Relaxed surfaces of Sc4BSe3 (R-3m)

Miller indices refer to the conventional cell with roughly a = 3.7 Å, c = 37.6 Å. A slab's termination, or an adsorbate's site, needn't be the most stable one. Unless it was free, the lattice is the bulk crystal's, which may come from another functional.

A (01-15) slab (8 B, 32 Sc and 24 Se atoms), relaxed in r2SCAN:
64
Lattice="7.4845 0 0 1.8711 13.7885 0 0 0 26.8274" pbc="T T F"
Se 1.872 9.63 7.387
Se 5.611 9.969 8.016
Sc 3.495 11.607 8.317
Sc 7.73 11.61 8.314
Se 5.625 6.142 8.475
Se 1.856 6.118 8.556
Sc 3.75 8.047 8.583
Sc 7.476 8.063 8.579
Sc 7.451 4.401 9.444
Sc 3.77 4.457 9.434
Se 1.92 2.444 9.509
Se 5.557 2.409 9.474
B 1.87 12.37 9.625
Sc 3.739 0.253 10.25
Sc 7.487 0.671 10.297
B 7.717 12.549 10.414
B 3.508 12.556 10.411
Sc 5.617 10.923 10.94
Se 3.762 8.78 11.105
Se 7.467 8.774 11.102
Sc 5.608 6.783 11.216
Sc 1.87 10.768 11.234
Sc 1.878 6.828 11.282
Se 3.73 5.004 11.979
Se 7.497 5.008 11.984
Sc 1.877 3.069 12.21
Sc 5.607 3.096 12.173
Se 3.749 1.19 12.761
Se 7.477 1.223 12.874
Sc 3.732 12.809 12.962
Sc 7.494 12.808 12.96
B 5.612 11.286 13.29
B 1.872 11.213 13.538
Sc 3.752 9.69 13.866
Sc 7.475 9.691 13.867
Se 5.621 7.487 13.953
Se 1.865 7.52 14.066
Sc 3.736 5.641 14.617
Sc 7.491 5.614 14.654
Se 1.884 3.706 14.848
Se 5.6 3.702 14.844
Sc 3.736 1.882 15.545
Sc 7.49 1.928 15.612
Sc 5.614 11.731 15.594
Se 3.723 13.719 15.723
Se 7.502 13.725 15.726
Sc 1.867 11.576 15.887
B 3.976 9.943 16.416
B 7.252 9.949 16.413
Sc 5.611 8.039 16.531
Sc 1.875 8.457 16.578
B 5.615 10.129 17.202
Se 3.693 6.266 17.318
Sc 1.844 4.253 17.393
Sc 5.647 4.309 17.384
Se 7.541 6.302 17.354
Sc 5.622 0.647 18.248
Sc 1.864 0.663 18.245
Se 3.757 2.592 18.272
Se 7.472 2.569 18.353
Sc 3.989 10.892 18.511
Sc 7.239 10.889 18.513
Se 1.873 12.53 18.812
Se 5.613 12.868 19.441

A (01-15) slab (4 B, 16 Sc and 12 Se atoms), relaxed in r2SCAN with the first 12 atoms held:
32
Lattice="3.7422 0 0 1.8711 13.7885 0 0 0 26.5776" pbc="T T F"
Se 1.871 3.72 11.15
Sc 3.742 1.774 11.496
Se 3.742 13.681 11.869
Sc 1.871 11.51 12.119
B 3.742 9.98 12.641
Sc 1.871 8.449 13.164
Se 3.742 6.278 13.414
Sc 1.871 4.397 13.787
Se 3.742 2.451 14.132
Sc 1.871 0.505 14.478
Se 1.871 12.412 14.851
Sc 3.742 10.241 15.101
Se 3.742 8.732 7.372
Sc 1.871 7.079 7.91
Se 3.742 4.971 7.953
Se 3.742 1.167 8.736
Sc 1.871 3.107 8.659
Sc 3.742 12.714 9.387
B 1.871 11.297 9.799
Sc 3.742 9.687 10.077
Se 1.871 7.522 10.468
Sc 3.742 5.592 10.749
B 1.871 8.735 15.586
Sc 3.742 7.203 16.021
Se 1.871 4.876 16.523
Sc 3.742 2.913 16.64
Sc 1.871 12.985 17.349
Se 1.871 1.135 17.372
Sc 1.871 9.179 17.878
Se 3.742 11.247 18.063
B 3.742 7.572 18.379
Sc 1.871 6.343 18.787

A (01-18) slab (4 B, 16 Sc and 12 Se atoms), relaxed in r2SCAN:
32
Lattice="3.7422 0 0 0 15.3504 0 0 0 23.3658" pbc="T T F"
Se 1.871 2.219 7.266
Se 1.871 6.081 7.454
Se 1.871 13.645 7.496
Sc 0 4.187 7.697
Sc 0 0.272 7.772
Sc 0 11.284 7.888
Sc 0 8.174 8.048
B 1.871 9.812 7.996
Sc 1.871 2.277 10.07
Sc 1.871 13.774 10.225
Se 0 4.243 10.26
Sc 1.871 9.634 10.331
Se 0 0.363 10.38
B 0 8.011 10.444
Sc 1.871 6.422 10.472
Se 0 11.858 10.519
Se 1.871 2.421 12.847
B 1.871 6.269 12.922
Sc 0 7.857 12.893
Sc 0 4.645 13.035
Se 1.871 13.916 12.986
Sc 0 0.506 13.141
Se 1.871 10.036 13.106
Sc 0 12.003 13.296
Sc 1.871 6.105 15.318
B 0 4.468 15.37
Sc 1.871 2.995 15.478
Sc 1.871 14.008 15.593
Sc 1.871 10.092 15.669
Se 0 0.635 15.87
Se 0 8.198 15.912
Se 0 12.06 16.099

A (0 1 -1 11) slab (10 B, 40 Sc and 30 Se atoms), relaxed in r2SCAN:
80
Lattice="3.7422 0 0 0 34.7653 0 0 0 26.7951" pbc="T T F"
Sc 0 17.767 7.694
B 1.871 19.259 7.752
Se 1.871 23.085 7.832
Se 0 5.869 7.889
Sc 0 20.777 7.86
Se 0 9.658 8.276
Se 1.871 26.985 8.327
Sc 1.871 7.619 8.411
Sc 0 24.971 8.451
Sc 1.871 11.515 8.97
Se 0 13.404 8.969
Sc 0 28.841 9.088
Se 1.871 30.729 9.125
Sc 1.871 15.367 9.882
B 0 16.993 9.91
Sc 0 32.676 10.045
Sc 1.871 18.608 10.069
B 1.871 34.297 10.227
Sc 0 1.008 10.335
Se 1.871 3.285 10.384
Sc 0 5.252 10.46
Se 0 20.836 10.524
Sc 1.871 22.795 10.576
Se 1.871 7.197 10.983
Se 0 24.647 11.008
Sc 0 9.191 11.064
Sc 1.871 26.551 11.127
Se 1.871 11.116 11.497
Se 0 28.46 11.626
Sc 0 13.229 12.032
B 1.871 14.824 12.204
Sc 1.871 30.566 12.185
Sc 0 16.425 12.312
B 0 32.131 12.381
Sc 1.871 33.752 12.508
Se 1.871 18.542 12.898
Se 0 1.143 13.025
Sc 1.871 3.071 13.109
Sc 0 20.441 13.167
Se 0 5.026 13.398
Se 1.871 22.409 13.398
Sc 0 24.377 13.628
Sc 1.871 6.982 13.686
Se 0 8.909 13.77
Se 1.871 26.276 13.898
Sc 1.871 11.066 14.287
B 0 12.687 14.415
Sc 0 28.393 14.483
Sc 1.871 14.252 14.61
B 1.871 29.994 14.591
Sc 0 31.589 14.764
Se 0 16.358 15.169
Se 1.871 33.702 15.298
Sc 0 0.862 15.731
Sc 1.871 18.267 15.668
Se 1.871 2.856 15.812
Se 0 20.171 15.787
Sc 1.871 22.023 16.219
Sc 0 4.801 16.335
Se 0 23.982 16.271
Se 1.871 6.767 16.411
Sc 0 9.045 16.46
B 1.871 10.521 16.568
Sc 0 12.142 16.75
Sc 1.871 26.21 16.726
B 0 27.825 16.885
Sc 1.871 29.451 16.913
Se 1.871 14.089 17.67
Sc 0 15.977 17.707
Se 0 31.414 17.826
Sc 1.871 33.303 17.825
Sc 0 19.847 18.344
Sc 1.871 2.434 18.384
Se 0 0.395 18.519
Se 1.871 17.833 18.468
Se 0 4.184 18.906
Sc 0 24.041 18.936
Se 1.871 21.733 18.963
B 1.871 25.559 19.043
Sc 0 27.051 19.101
